Relaxed structures from a DFT study of As on N's site in YAl3N4 (Cm)

They can include metastable forms and reference structures, such as a clean host or a free molecule. Learned potentials proposed many of the starting structures, and made any amorphous part.

A periodic cell (Al27AsN35Y9), relaxed in HSE06:
72
Lattice="0 -9.8123 0 9.1326 0 5.0285 -8.6343 -4.9061 5.0669" pbc="T T T"
N -0.132 -8.136 1.285
N -0.053 -4.815 1.372
N 0.022 -1.67 1.394
N 2.778 -3.338 1.532
Al 1.703 -4.903 2.045
Al 1.546 -7.899 2.083
Al 1.671 -1.862 2.205
Al -1.415 -11.462 2.547
Al -1.439 -8.164 2.556
Al -1.447 -4.876 2.551
N -1.289 -9.808 3.51
N -1.336 -6.522 3.54
N 4.865 -4.898 3.523
N 4.911 -1.707 3.542
N 5.036 -8.196 3.627
N -1.381 -3.265 3.592
N -4.718 -13.02 3.83
N -4.664 -6.565 3.831
N -4.683 -9.826 3.928
N 1.157 -8.101 3.934
N 1.198 -4.907 3.938
N 1.176 -11.494 4.025
Al -5.525 -4.901 4.097
Al -5.665 -11.424 4.395
Al -5.53 -8.187 4.405
Al 0.339 -9.79 4.467
Al 0.299 -6.513 4.523
Al 0.286 -3.298 4.534
Al 6.416 -4.795 4.634
Al 6.457 -1.697 4.607
Al 6.546 -8.233 4.734
Y 3.212 -8.191 4.816
Y 3.188 -4.915 4.938
Y 3.213 -1.612 4.926
Y -8.56 -8.152 5.048
Y -8.573 -11.356 5.068
Y -2.789 -9.86 5.099
Y -2.843 -6.497 5.133
Y -8.458 -4.926 5.12
Y -2.927 -13.117 5.197
N -6.327 -11.354 6.213
N 3.361 -6.598 6.227
N 3.38 -3.256 6.25
N 3.362 -9.77 6.256
N -2.357 -11.473 6.404
N -2.56 -8.19 6.392
N -2.285 -4.911 6.43
N 0.148 -9.764 6.472
N 0.154 -6.588 6.513
N 5.989 -4.888 6.54
N 0.206 -3.282 6.506
N 6.029 -1.622 6.534
N 6.019 -8.194 6.591
As -5.66 -4.856 6.569
Al 5.041 -6.578 7.048
Al -0.626 -11.445 7.076
Al 5.022 -9.809 7.106
Al -0.84 -8.177 7.129
Al 5.046 -3.221 7.073
Al -0.624 -4.921 7.165
Al 1.897 -9.777 7.39
Al 1.904 -6.605 7.378
Al 1.917 -3.251 7.381
Al -3.974 -8.205 7.575
Al -3.37 -4.936 7.866
Al -3.136 -11.453 8.015
N 1.902 -11.426 8.32
N 1.942 -4.929 8.293
N 2.02 -8.187 8.425
N -1.44 -11.403 9.019
N -1.321 -8.181 9.036
N -1.324 -4.957 9.071

A periodic cell (Al27AsN35Y9, charge -1, net moment 1 μB), relaxed in HSE06:
72
Lattice="0 -9.8123 0 9.1326 0 5.0285 -8.6343 -4.9061 5.0669" pbc="T T T"
N -0.104 -8.111 1.307
N -0.059 -4.804 1.368
N 0.028 -1.659 1.42
N 2.783 -3.327 1.549
Al 1.708 -4.908 2.038
Al 1.591 -7.825 2.109
Al 1.676 -1.856 2.229
Al -1.432 -11.463 2.549
Al -1.417 -8.166 2.573
Al -1.439 -4.869 2.559
Al 5.355 -6.56 2.99
N -1.308 -9.824 3.521
N -1.336 -6.516 3.545
N 4.928 -4.819 3.543
N 4.933 -1.701 3.546
N -1.395 -3.253 3.605
N 5.084 -8.273 3.67
N -4.663 -6.564 3.827
N -4.712 -3.211 3.814
N -4.67 -9.822 3.91
N 1.1 -8.129 3.949
N 1.153 -4.886 3.936
N 1.185 -11.491 4.047
N 7.18 -6.505 3.965
Al -5.522 -4.898 4.079
Al -5.673 -11.417 4.341
Al -5.524 -8.192 4.378
Al 0.321 -9.802 4.483
Al 0.296 -6.514 4.529
Al 0.274 -3.289 4.548
Al 6.448 -4.791 4.634
Al 6.485 -1.689 4.603
Al 6.577 -8.249 4.741
Y 3.196 -8.173 4.752
Y 3.185 -4.971 4.853
Y 3.235 -1.626 4.94
Y -8.559 -11.352 5.059
Y -2.8 -9.866 5.118
Y -8.534 -8.131 5.059
Y -2.842 -6.497 5.124
Y -2.941 -13.118 5.213
Y -8.413 -4.905 5.155
N -6.369 -11.313 6.106
N 3.36 -9.77 6.247
N 3.367 -6.607 6.231
N 3.371 -3.301 6.228
N -2.432 -11.48 6.45
N -2.55 -8.178 6.383
N -2.28 -4.923 6.435
N 0.11 -9.781 6.483
N 0.162 -6.588 6.517
N 6.007 -4.892 6.547
N 0.173 -3.28 6.516
N 6.023 -1.63 6.52
As -5.658 -14.645 6.569
N 6.046 -8.197 6.602
Al 5.047 -6.583 7.034
Al -0.693 -11.455 7.117
Al 5.022 -9.798 7.088
Al -0.833 -8.174 7.132
Al 5.037 -3.243 7.051
Al -0.62 -4.93 7.185
Al 1.884 -9.787 7.362
Al 1.915 -6.608 7.371
Al 1.904 -3.264 7.352
Al -3.948 -8.182 7.586
Al -3.383 -4.952 7.855
N 1.895 -11.438 8.277
N 1.94 -4.933 8.295
N 2.021 -8.2 8.415
N -1.284 -8.168 9.038
N -1.256 -4.973 9.091

A periodic cell (Al27AsN35Y9, charge +1, net moment 1 μB), relaxed in HSE06:
72
Lattice="0 -9.8123 0 9.1326 0 5.0285 -8.6343 -4.9061 5.0669" pbc="T T T"
N -0.162 -8.153 1.271
N -0.013 -4.833 1.364
N 0.02 -1.654 1.378
N 2.777 -3.292 1.53
Al 1.45 -7.897 2.125
Al 1.715 -4.914 2.069
Al 1.607 -1.896 2.236
Al -1.423 -11.452 2.542
Al -1.43 -4.883 2.538
Al -1.462 -8.172 2.56
N -1.298 -9.812 3.514
N -1.33 -6.524 3.53
N 4.853 -4.892 3.512
N 4.904 -1.688 3.53
N 5.022 -8.185 3.623
N -1.358 -3.264 3.566
N -4.671 -6.561 3.834
N -4.715 -3.218 3.836
N -4.697 -9.832 3.939
N 1.141 -8.115 3.947
N 1.208 -4.91 3.942
N 1.179 -11.482 4.028
Al -5.536 -4.904 4.052
Al -5.662 -11.439 4.384
Al -5.535 -8.182 4.382
Al 0.32 -9.792 4.486
Al 0.294 -6.514 4.53
Al 0.292 -3.3 4.532
Al 6.404 -4.795 4.627
Al 6.441 -1.714 4.62
Al 6.521 -8.207 4.749
Y 3.208 -8.192 4.822
Y 3.22 -1.613 4.934
Y -8.594 -11.369 5.049
Y -8.562 -8.157 5.042
Y 3.194 -4.916 4.95
Y -2.8 -9.852 5.104
Y -2.839 -6.49 5.125
Y -8.504 -4.926 5.078
Y -2.9 -13.117 5.174
N -6.311 -11.421 6.244
N 3.363 -6.599 6.232
N 3.357 -9.773 6.26
N 3.385 -3.254 6.26
N -2.365 -11.474 6.397
N -2.557 -8.179 6.389
N -2.264 -4.904 6.41
N 0.141 -9.767 6.478
N 0.158 -6.591 6.506
N 5.997 -4.891 6.535
As -5.606 -4.809 6.535
N 0.21 -3.27 6.494
N 6.025 -1.624 6.537
N 6.006 -8.196 6.599
Al 5.042 -6.577 7.05
Al -0.639 -11.443 7.066
Al 5.011 -9.811 7.112
Al -0.842 -8.175 7.128
Al -0.598 -4.918 7.129
Al 5.054 -3.227 7.074
Al 1.891 -9.78 7.39
Al 1.898 -6.611 7.369
Al 1.913 -3.241 7.374
Al -3.955 -8.19 7.582
Al -3.228 -4.922 7.925
Al -3.149 -11.449 8.005
N 1.902 -11.427 8.332
N 1.921 -4.926 8.278
N 2.01 -8.186 8.422
N -1.451 -11.4 9.02
N -1.328 -8.18 9.04
N -1.38 -4.95 9.048

A periodic cell (Al27AsN35Y9, charge -2), relaxed in HSE06:
72
Lattice="0 -9.8123 0 9.1326 0 5.0285 -8.6343 -4.9061 5.0669" pbc="T T T"
N 0.031 -8.182 1.401
N -0.024 -5.046 1.389
N 0.043 -1.765 1.395
N 2.8 -6.526 1.561
Al 1.746 -4.945 2.035
Al 1.677 -7.987 2.216
Al 1.796 -2.133 2.196
Al -1.434 -8.177 2.529
Al -1.435 -4.955 2.543
Al -1.357 -1.675 2.57
Al 4.67 -3.187 2.78
N -1.313 -9.806 3.503
N 4.936 -8.116 3.538
N 4.871 -4.971 3.509
N -1.396 -6.588 3.587
N -1.353 -3.325 3.559
N 5.065 -1.541 3.687
N -4.69 -6.59 3.782
N -4.682 -3.243 3.804
N -4.624 -9.829 3.867
N 1.064 -11.477 4.025
N 1.187 -8.139 4.04
N 1.13 -4.94 3.953
Al -5.531 -4.921 4.058
Al -5.528 -11.421 4.346
Al -5.631 -8.232 4.265
Al 0.3 -9.814 4.496
Al 6.428 -4.917 4.536
Al 0.281 -3.295 4.544
Al 6.486 -8.117 4.589
Al 0.26 -6.538 4.551
Al 6.573 -1.647 4.681
Y 3.166 -1.628 4.781
Y 3.239 -8.173 4.929
Y 3.154 -4.812 4.852
Y -8.563 -11.505 5.044
Y -2.878 -13.127 5.127
Y -2.789 -9.744 5.121
Y -8.463 -8.292 5.088
Y -2.934 -6.481 5.196
Y -8.407 -4.981 5.189
N -6.288 -8.432 6.006
N 3.351 -6.497 6.215
N 3.369 -3.197 6.245
N 3.354 -9.825 6.258
N -2.566 -11.445 6.371
N -2.279 -4.873 6.438
N 0.153 -13.032 6.537
N 0.031 -9.8 6.496
N 6.024 -8.176 6.498
N -2.629 -8.118 6.504
N 0.109 -6.552 6.517
As -5.635 -5.006 6.547
N 6.011 -4.906 6.509
N 6.091 -1.63 6.577
Al 5.038 -6.55 7.014
Al 5.065 -3.228 7.019
Al -0.854 -11.439 7.129
Al 5.048 -9.843 7.054
Al -0.869 -8.148 7.197
Al -0.626 -4.878 7.199
Al 1.843 -9.808 7.346
Al 1.865 -6.561 7.329
Al 1.907 -3.205 7.378
Al -3.958 -11.443 7.585
Al -3.364 -4.876 7.874
N 1.93 -8.175 8.25
N 1.919 -4.893 8.291
N 2.002 -11.405 8.404
N -1.314 -11.426 9.023
N -1.252 -14.661 9.093
N -1.319 -8.201 9.076

A periodic cell (Al27AsN35Y9, charge +2, net moment 2 μB), relaxed in HSE06:
72
Lattice="0 -9.8123 0 9.1326 0 5.0285 -8.6343 -4.9061 5.0669" pbc="T T T"
N 0.079 -8.161 1.322
N 0.076 -1.649 1.323
N 0.143 -4.9 1.365
Al 1.828 -4.906 2.13
Al 1.604 -1.969 2.245
Al 1.609 -7.853 2.25
Al -1.378 -8.175 2.493
Al -1.356 -4.905 2.471
Al -1.381 -1.633 2.495
N 4.724 -4.904 3.436
N -1.235 -9.81 3.45
N 4.853 -8.135 3.507
N -1.266 -6.537 3.475
N -1.266 -3.272 3.477
N 4.848 -1.668 3.5
N -4.645 -6.569 3.842
N -4.65 -3.251 3.848
N -4.639 -9.814 3.945
N 1.197 -8.125 4.032
Al -5.519 -4.915 4.013
N 1.247 -4.904 3.99
N 1.199 -1.683 4.026
Al -5.534 -11.444 4.395
Al -5.532 -8.183 4.392
Al 0.346 -9.81 4.501
Al 0.324 -6.512 4.544
Al 6.333 -4.906 4.464
Al 0.326 -3.3 4.546
Al 6.397 -8.067 4.587
Al 6.395 -1.74 4.585
Y 3.214 -8.196 4.961
Y 3.206 -4.911 5.026
Y 3.214 -1.628 4.964
Y -2.793 -13.109 5.067
Y -2.725 -9.812 5.057
Y -2.791 -6.515 5.064
N 3.358 -9.818 6.325
N 3.367 -6.581 6.319
N 3.368 -3.244 6.322
N -2.572 -11.464 6.38
N -2.573 -8.161 6.379
N -2.376 -4.906 6.375
N 0.082 -9.813 6.504
N 6.048 -8.182 6.51
N 0.122 -6.57 6.516
As -5.694 -4.89 6.489
N 6.027 -4.907 6.47
N 0.123 -3.243 6.516
N 6.046 -1.633 6.511
N -5.839 -11.43 6.573
N -5.837 -8.192 6.574
Al 5.084 -6.572 7.05
Al -0.868 -11.443 7.13
Al 5.05 -9.813 7.104
Al -0.87 -8.181 7.128
Al -0.68 -4.908 7.097
Al 5.084 -3.248 7.052
Al 1.87 -9.816 7.436
Al 1.866 -6.602 7.407
Al 1.866 -3.218 7.41
Al -3.995 -11.446 7.542
Al -3.997 -8.175 7.54
Al -3.225 -4.9 7.956
N 1.897 -4.911 8.325
N 1.987 -11.438 8.444
N 1.988 -8.195 8.443
N -1.374 -11.411 9.019
N -1.381 -8.209 9.016
N -1.488 -4.906 8.996
Y 0.534 -11.414 10.07
Y 0.53 -8.204 10.064
Y 0.508 -4.906 10.059

A periodic cell (Al27AsN35Y9, charge +4), relaxed in DD-RSH-CAM:
72
Lattice="0 -9.8123 0 9.1326 0 5.0285 -8.6343 -4.9061 5.0669" pbc="T T T"
N 0.13 -8.152 1.333
N 0.127 -1.644 1.332
N 0.181 -4.898 1.362
Al 1.858 -4.896 2.108
Al 1.634 -7.791 2.24
Al 1.639 -1.994 2.232
Al -1.322 -11.412 2.5
Al -1.322 -8.193 2.498
Al -1.259 -4.897 2.519
N -1.161 -9.801 3.463
N 4.844 -8.173 3.501
N -1.289 -6.553 3.475
N 4.69 -4.899 3.477
N -1.293 -3.239 3.475
N 4.845 -1.626 3.501
N -4.657 -9.805 3.973
N 7.221 -9.804 4.013
N 1.337 -8.125 4.014
N 1.221 -4.896 3.971
N 1.337 -1.665 4.008
N -4.851 -6.31 4.064
N -4.866 -3.494 4.078
Al 6.34 -4.9 4.42
Al -5.585 -11.441 4.499
Al 0.43 -9.802 4.5
Al -5.581 -8.17 4.494
Al 0.326 -6.547 4.514
Al 0.325 -3.247 4.512
Al 6.427 -8.106 4.564
Al 6.431 -1.692 4.562
Y -2.7 -9.805 5.033
Y 3.147 -4.898 5.011
Y 3.313 -8.116 5.065
Y -8.456 -4.899 5.056
Y 3.31 -1.677 5.062
Y -2.757 -6.454 5.154
Y -2.768 -3.343 5.153
As -5.208 -4.91 5.442
N 3.358 -9.805 6.327
N 0.145 -12.928 6.427
N -2.59 -11.446 6.373
N -2.588 -8.165 6.375
N 0.141 -6.679 6.428
N -2.089 -4.897 6.431
N 0.099 -9.804 6.497
N 6.055 -8.181 6.542
N 6.123 -4.9 6.502
N 6.058 -1.617 6.541
N -5.813 -11.435 6.568
N -5.812 -8.172 6.566
N 3.467 -6.403 6.553
N 3.471 -3.391 6.555
Al 5.29 -6.54 7.038
Al 5.295 -3.258 7.021
Al -0.883 -11.405 7.102
Al 5.04 -9.806 7.145
Al -0.883 -8.205 7.104
Al -0.418 -4.897 7.145
Al 1.749 -12.899 7.383
Al 1.749 -6.705 7.381
Al 1.86 -9.803 7.453
Al -3.981 -11.451 7.554
Al -3.981 -8.158 7.553
Al -3.119 -4.898 7.909
N 1.58 -4.895 8.029
Al 3.44 -4.896 7.956
N 1.988 -11.411 8.473
N 1.99 -8.194 8.47
N -1.402 -11.412 9.001
N -1.4 -8.2 9.004
Y 0.486 -11.399 10.075
Y 0.491 -8.208 10.074

A periodic cell (Al27AsN35Y9, charge +3, net moment 1 μB), relaxed in DD-RSH-CAM:
72
Lattice="0 -9.8123 0 9.1326 0 5.0285 -8.6343 -4.9061 5.0669" pbc="T T T"
Y -0.006 -9.816 0.077
N 0.117 -8.155 1.362
N 0.162 -4.909 1.379
N 0.114 -1.664 1.36
Al 1.853 -4.907 2.133
Al 1.665 -7.85 2.259
Al 1.661 -1.965 2.258
Al -1.345 -8.163 2.524
Al -1.342 -4.908 2.468
Al -1.345 -1.655 2.525
Al 5.366 -9.815 2.995
N 4.772 -4.908 3.422
N -1.225 -9.814 3.464
N -1.271 -6.515 3.504
N -1.273 -3.304 3.506
N 4.885 -8.119 3.575
N 4.885 -1.698 3.576
N -4.649 -6.563 3.825
N -4.65 -3.247 3.824
N -4.598 -9.812 3.944
Al -5.586 -4.907 3.924
N 1.217 -8.123 4.036
N 1.272 -4.906 3.997
N 1.214 -1.689 4.035
Al -5.508 -11.43 4.381
Al -5.507 -8.194 4.381
Al 0.362 -9.812 4.495
Al 0.34 -6.507 4.523
Al 6.369 -4.906 4.456
Al 0.338 -3.307 4.523
Al 6.421 -8.015 4.59
Al 6.421 -1.799 4.592
Y 3.229 -8.197 4.981
Y 3.244 -4.91 5.005
Y 3.226 -1.624 4.98
Y -8.565 -11.414 5.058
Y -2.699 -9.814 5.084
Y -8.565 -8.216 5.057
Y -2.817 -6.485 5.067
Y -2.821 -3.329 5.069
N 3.385 -9.818 6.342
N 3.385 -6.566 6.327
N -3.788 -4.91 6.312
N 3.385 -3.255 6.327
N -2.57 -11.517 6.373
N -2.57 -8.11 6.371
As -5.597 -4.907 6.4
N 0.082 -9.813 6.497
N 6.099 -8.18 6.509
N 0.102 -6.569 6.493
N 6.045 -4.908 6.46
N 0.102 -3.244 6.493
N 6.102 -1.635 6.512
N -5.81 -11.422 6.589
N -5.811 -8.202 6.589
Al 5.113 -6.571 7.04
Al 5.114 -3.245 7.04
Al -0.866 -11.438 7.131
Al 5.09 -9.814 7.101
Al -0.867 -8.187 7.13
Al -0.148 -4.907 7.348
Al 1.896 -12.955 7.379
Al 1.884 -9.816 7.435
Al 1.896 -6.675 7.379
Al -3.985 -11.457 7.553
Al -3.984 -8.17 7.552
N 1.719 -4.91 8.232
N 2.008 -11.424 8.442
N 2.009 -8.206 8.441
N -1.446 -4.907 8.838
N -1.332 -11.402 9.011
N -1.331 -8.223 9.01

A periodic cell (Al27AsN35Y9, charge +2), relaxed in DD-RSH-CAM:
72
Lattice="0 -9.8123 0 9.1326 0 5.0285 -8.6343 -4.9061 5.0669" pbc="T T T"
Y 0.03 -9.813 0.093
N 0.099 -8.142 1.367
N 0.143 -4.908 1.386
N 0.098 -1.674 1.366
Al 1.848 -4.905 2.127
Al 1.719 -7.887 2.209
Al 1.719 -1.923 2.207
Al -1.347 -8.151 2.53
Al -1.353 -4.907 2.481
Al -1.346 -1.662 2.53
Al 5.362 -9.813 2.972
N 4.768 -4.907 3.438
N -1.23 -9.812 3.462
N -1.29 -6.507 3.52
N -1.291 -3.306 3.519
N 4.892 -8.114 3.582
N 4.893 -1.701 3.582
N -4.671 -6.564 3.828
N -4.668 -3.242 3.827
N -4.6 -9.809 3.946
N 1.209 -8.117 4.015
Al -5.586 -4.904 4.018
N 1.262 -4.904 4
N 1.207 -1.692 4.014
Al -5.515 -11.422 4.415
Al -5.515 -8.199 4.416
Al 0.364 -9.811 4.48
Al 0.336 -6.512 4.514
Al 6.361 -4.906 4.468
Al 0.336 -3.298 4.513
Al 6.424 -8.019 4.597
Al 6.424 -1.793 4.598
Y 3.215 -8.198 4.958
Y 3.231 -4.908 5.008
Y 3.214 -1.621 4.957
Y -2.849 -13.124 5.087
Y -8.568 -11.417 5.069
Y -2.699 -9.813 5.082
Y -8.568 -8.212 5.069
Y -2.851 -6.502 5.085
N 3.379 -9.816 6.332
N 3.378 -6.576 6.312
N -3.772 -4.907 6.3
N 3.378 -3.242 6.313
N -2.57 -11.5 6.386
N -2.57 -8.126 6.386
N 0.083 -9.812 6.502
N 6.089 -8.178 6.518
N 0.11 -6.565 6.504
As -5.656 -4.905 6.49
N 6.032 -4.906 6.471
N 0.109 -3.246 6.503
N 6.093 -1.633 6.52
N -5.817 -11.377 6.578
N -5.817 -8.245 6.578
Al 5.094 -6.571 7.048
Al 5.095 -3.24 7.048
Al -0.864 -11.441 7.137
Al 5.08 -9.812 7.105
Al -0.864 -8.182 7.137
Al 1.91 -12.955 7.392
Al 1.887 -9.814 7.436
Al 1.911 -6.672 7.392
Al -0.14 -4.906 7.368
Al -3.995 -11.45 7.553
Al -3.995 -8.177 7.553
N 1.736 -4.907 8.235
N 2.01 -8.209 8.45
N 2.009 -11.418 8.45
N -1.438 -4.907 8.858
N -1.332 -11.397 9.02
N -1.332 -8.226 9.019

A periodic cell (Al27AsN35Y9), relaxed in DD-RSH-CAM:
72
Lattice="0 -9.8123 0 9.1326 0 5.0285 -8.6343 -4.9061 5.0669" pbc="T T T"
N -0.142 -8.14 1.284
N -0.061 -4.817 1.369
N 0.016 -1.672 1.39
N 2.768 -3.342 1.547
Al 1.692 -4.904 2.043
Al 1.533 -7.898 2.081
Al 1.66 -1.87 2.207
Al -1.414 -11.463 2.546
Al -1.444 -8.164 2.555
Al -1.447 -4.875 2.551
N -1.291 -9.808 3.512
N -1.338 -6.523 3.542
N 4.878 -4.9 3.531
N 4.92 -1.704 3.548
N 5.043 -8.191 3.633
N -1.377 -3.265 3.593
N -4.714 -13.022 3.833
N -4.664 -6.563 3.828
N -4.683 -9.826 3.928
N 1.156 -8.099 3.932
N 1.198 -4.912 3.939
N 1.173 -11.497 4.024
Al -5.527 -4.899 4.093
Al -5.671 -11.424 4.393
Al -5.532 -8.187 4.382
Al 0.336 -9.791 4.462
Al 0.296 -6.515 4.519
Al 0.288 -3.3 4.53
Al 6.419 -4.792 4.641
Al 6.457 -1.701 4.613
Al 6.542 -8.232 4.741
Y 3.214 -8.191 4.816
Y 3.19 -4.913 4.935
Y 3.212 -1.613 4.923
Y -8.555 -8.155 5.05
Y -8.574 -11.36 5.071
Y -2.787 -9.856 5.099
Y -2.842 -6.496 5.131
Y -8.465 -4.926 5.12
Y -2.919 -13.115 5.196
N -6.348 -11.353 6.205
N 3.36 -6.595 6.223
N 3.378 -3.254 6.247
N 3.362 -9.772 6.251
N -2.354 -11.471 6.407
N -2.556 -8.187 6.392
N -2.284 -4.91 6.43
N 0.149 -9.765 6.472
N 0.156 -6.586 6.513
N 5.988 -4.887 6.544
N 0.208 -3.283 6.505
N 6.028 -1.625 6.538
N 6.016 -8.194 6.594
As -5.657 -4.856 6.575
Al 5.036 -6.578 7.048
Al -0.624 -11.445 7.066
Al 5.018 -9.811 7.105
Al -0.839 -8.176 7.13
Al 5.04 -3.22 7.076
Al -0.624 -4.921 7.156
Al 1.899 -9.779 7.385
Al 1.904 -6.6 7.374
Al 1.917 -3.249 7.378
Al -3.954 -8.206 7.587
Al -3.334 -4.933 7.885
Al -3.115 -11.452 8.024
N 1.904 -11.425 8.319
N 1.943 -4.926 8.293
N 2.019 -8.185 8.417
N -1.441 -11.403 9.022
N -1.318 -8.18 9.041
N -1.334 -4.957 9.069

A periodic cell (Al27AsN35Y9, charge -1, net moment 1 μB), relaxed in DD-RSH-CAM:
72
Lattice="0 -9.8123 0 9.1326 0 5.0285 -8.6343 -4.9061 5.0669" pbc="T T T"
N -0.112 -8.118 1.305
N -0.063 -4.81 1.367
N 0.023 -1.665 1.416
N 2.772 -3.334 1.566
Al 1.701 -4.915 2.042
Al 1.579 -7.83 2.108
Al 1.665 -1.866 2.234
Al -1.429 -11.463 2.549
Al -1.421 -8.165 2.57
Al -1.439 -4.868 2.559
Al 5.378 -6.556 2.997
N -1.31 -9.822 3.523
N -1.339 -6.516 3.547
N 4.938 -4.819 3.551
N -1.394 -3.252 3.607
N 4.94 -1.698 3.552
N 5.087 -8.267 3.671
N -4.661 -6.562 3.823
N -4.709 -3.212 3.815
N -4.67 -9.822 3.908
N 1.1 -8.129 3.947
N 1.15 -4.89 3.94
N 1.178 -11.494 4.048
N 7.18 -6.505 3.966
Al -5.522 -4.897 4.075
Al -5.677 -11.418 4.34
Al -5.523 -8.191 4.354
Al 0.317 -9.803 4.48
Al 0.294 -6.517 4.525
Al 0.273 -3.292 4.546
Al 6.451 -4.79 4.638
Al 6.486 -1.694 4.606
Y 3.198 -8.167 4.747
Al 6.573 -8.249 4.743
Y 3.184 -4.97 4.85
Y 3.231 -1.624 4.935
Y -8.561 -11.357 5.061
Y -2.801 -9.862 5.118
Y -8.527 -8.139 5.062
Y -2.841 -6.495 5.124
Y -2.939 -13.114 5.216
Y -8.421 -4.91 5.153
N -6.381 -11.32 6.104
N 3.359 -9.77 6.242
N 3.368 -6.603 6.226
N 3.369 -3.295 6.224
N -2.429 -11.475 6.449
N -2.546 -8.175 6.384
N -2.277 -4.92 6.433
N 0.112 -9.781 6.486
N 0.162 -6.586 6.518
N 6.007 -4.89 6.549
N 0.173 -3.279 6.518
N 6.024 -1.632 6.522
As -5.659 -14.652 6.575
N 6.042 -8.196 6.602
Al 5.042 -6.581 7.033
Al -0.693 -11.453 7.111
Al 5.017 -9.799 7.085
Al -0.832 -8.173 7.135
Al 5.03 -3.241 7.052
Al -0.621 -4.929 7.179
Al 1.906 -3.26 7.35
Al 1.888 -9.785 7.36
Al 1.917 -6.601 7.364
Al -3.929 -8.182 7.598
Al -3.352 -4.949 7.871
N 1.896 -11.434 8.278
N 1.943 -4.929 8.295
N 2.021 -8.194 8.409
N -1.277 -8.169 9.043
N -1.265 -4.974 9.087

A periodic cell (Al27AsN35Y9, charge -2), relaxed in DD-RSH-CAM:
72
Lattice="0 -9.8123 0 9.1326 0 5.0285 -8.6343 -4.9061 5.0669" pbc="T T T"
N 0.023 -8.167 1.402
N -0.034 -5.034 1.386
N 0.014 -1.745 1.38
N 2.789 -6.508 1.597
Al 1.736 -4.928 2.032
Al 1.662 -7.964 2.225
Al 1.762 -2.118 2.173
Al -1.434 -8.171 2.534
Al -1.433 -4.951 2.547
Al -1.37 -1.67 2.566
Al 4.743 -3.201 2.809
N -1.315 -9.803 3.506
N 4.947 -8.121 3.549
N 4.894 -4.983 3.53
N -1.395 -6.582 3.594
N -1.352 -3.315 3.559
N 5.07 -1.537 3.689
N -4.692 -6.59 3.785
N -4.675 -3.248 3.799
N -4.63 -9.828 3.864
N 1.07 -11.48 4.013
N 1.18 -8.139 4.043
N 1.124 -4.935 3.957
Al -5.532 -4.922 4.051
Al -5.525 -11.427 4.305
Al -5.646 -8.232 4.268
Al 0.297 -9.819 4.492
Al 0.281 -3.293 4.538
Al 6.492 -8.114 4.597
Al 0.26 -6.536 4.553
Al 6.438 -4.929 4.551
Al 6.57 -1.643 4.684
Y 3.153 -4.825 4.844
Y 3.169 -1.638 4.779
Y 3.236 -8.174 4.926
Y -8.546 -11.495 5.049
Y -2.872 -13.129 5.125
Y -2.793 -9.756 5.118
Y -8.477 -8.282 5.086
Y -2.935 -6.492 5.199
Y -8.411 -4.959 5.185
N -6.324 -8.413 5.995
N 3.353 -9.828 6.25
N 3.351 -6.505 6.212
N 3.368 -3.21 6.238
N -2.563 -11.453 6.376
N -2.281 -4.88 6.437
N 0.036 -9.81 6.497
N 6.025 -8.174 6.502
N -2.611 -8.131 6.498
N 0.114 -6.552 6.52
N 6.014 -4.91 6.517
N 0.151 -3.226 6.533
As -5.638 -4.991 6.556
N 6.082 -1.632 6.576
Al 5.033 -6.552 7.019
Al 5.061 -3.233 7.016
Al -0.852 -11.444 7.133
Al 5.042 -9.84 7.051
Al -0.859 -8.155 7.195
Al -0.629 -4.882 7.191
Al 1.848 -9.81 7.341
Al 1.867 -6.565 7.327
Al 1.904 -3.215 7.367
Al -3.936 -11.446 7.604
Al -3.336 -4.874 7.888
N 1.925 -8.18 8.247
N 1.925 -4.896 8.29
N 2.003 -11.415 8.391
N -1.299 -11.431 9.03
N -1.256 -14.66 9.087
N -1.334 -8.204 9.071

A periodic cell (Al27AsN35Y9, charge +1, net moment 1 μB), relaxed in DD-RSH-CAM:
72
Lattice="0 -9.8123 0 9.1326 0 5.0285 -8.6343 -4.9061 5.0669" pbc="T T T"
N -0.168 -8.154 1.271
N -0.016 -4.838 1.361
N 0.018 -1.659 1.376
N 2.771 -3.294 1.541
Al 1.432 -7.889 2.128
Al 1.706 -4.914 2.069
Al 1.598 -1.9 2.239
Al -1.42 -11.454 2.539
Al -1.427 -4.884 2.536
Al -1.465 -8.173 2.557
N -1.297 -9.813 3.513
N -1.326 -6.525 3.53
N 4.863 -4.893 3.517
N 4.911 -1.685 3.536
N 5.03 -8.184 3.631
N -1.351 -3.266 3.566
N -4.67 -6.558 3.833
N -4.711 -3.216 3.832
N -4.698 -9.831 3.939
N 1.141 -8.113 3.948
N 1.209 -4.913 3.942
N 1.178 -11.484 4.029
Al -5.533 -4.899 4.045
Al -5.666 -11.441 4.375
Al -5.538 -8.18 4.37
Al 0.319 -9.792 4.482
Al 0.294 -6.515 4.529
Al 0.295 -3.301 4.531
Al 6.405 -4.794 4.628
Al 6.442 -1.716 4.621
Y 3.211 -8.19 4.825
Al 6.519 -8.207 4.754
Y 3.198 -4.917 4.949
Y 3.22 -1.612 4.931
Y -8.592 -11.373 5.046
Y -8.559 -8.161 5.042
Y -2.8 -9.852 5.106
Y -2.837 -6.488 5.126
Y -8.502 -4.928 5.081
Y -2.895 -13.118 5.173
N -6.331 -11.423 6.237
N 3.362 -6.596 6.234
N 3.356 -9.774 6.259
N 3.382 -3.254 6.258
N -2.367 -11.474 6.401
N -2.556 -8.178 6.389
N -2.267 -4.904 6.415
As -5.611 -14.614 6.538
N 0.14 -9.768 6.478
N 0.156 -6.589 6.507
N 5.997 -4.889 6.535
N 0.208 -3.271 6.494
N 6.025 -1.625 6.537
N 6.003 -8.196 6.601
Al -0.641 -11.443 7.059
Al 5.008 -9.812 7.112
Al -0.843 -8.175 7.129
Al 5.039 -6.577 7.05
Al -0.603 -4.917 7.124
Al 5.049 -3.224 7.072
Al 1.892 -9.78 7.387
Al 1.898 -6.606 7.369
Al 1.911 -3.242 7.37
Al -3.943 -8.19 7.589
Al -3.218 -4.92 7.934
Al -3.135 -11.45 8.012
N 1.904 -11.428 8.327
N 1.927 -4.923 8.278
N 2.01 -8.184 8.415
N -1.45 -11.4 9.021
N -1.326 -8.181 9.042
N -1.381 -4.949 9.05
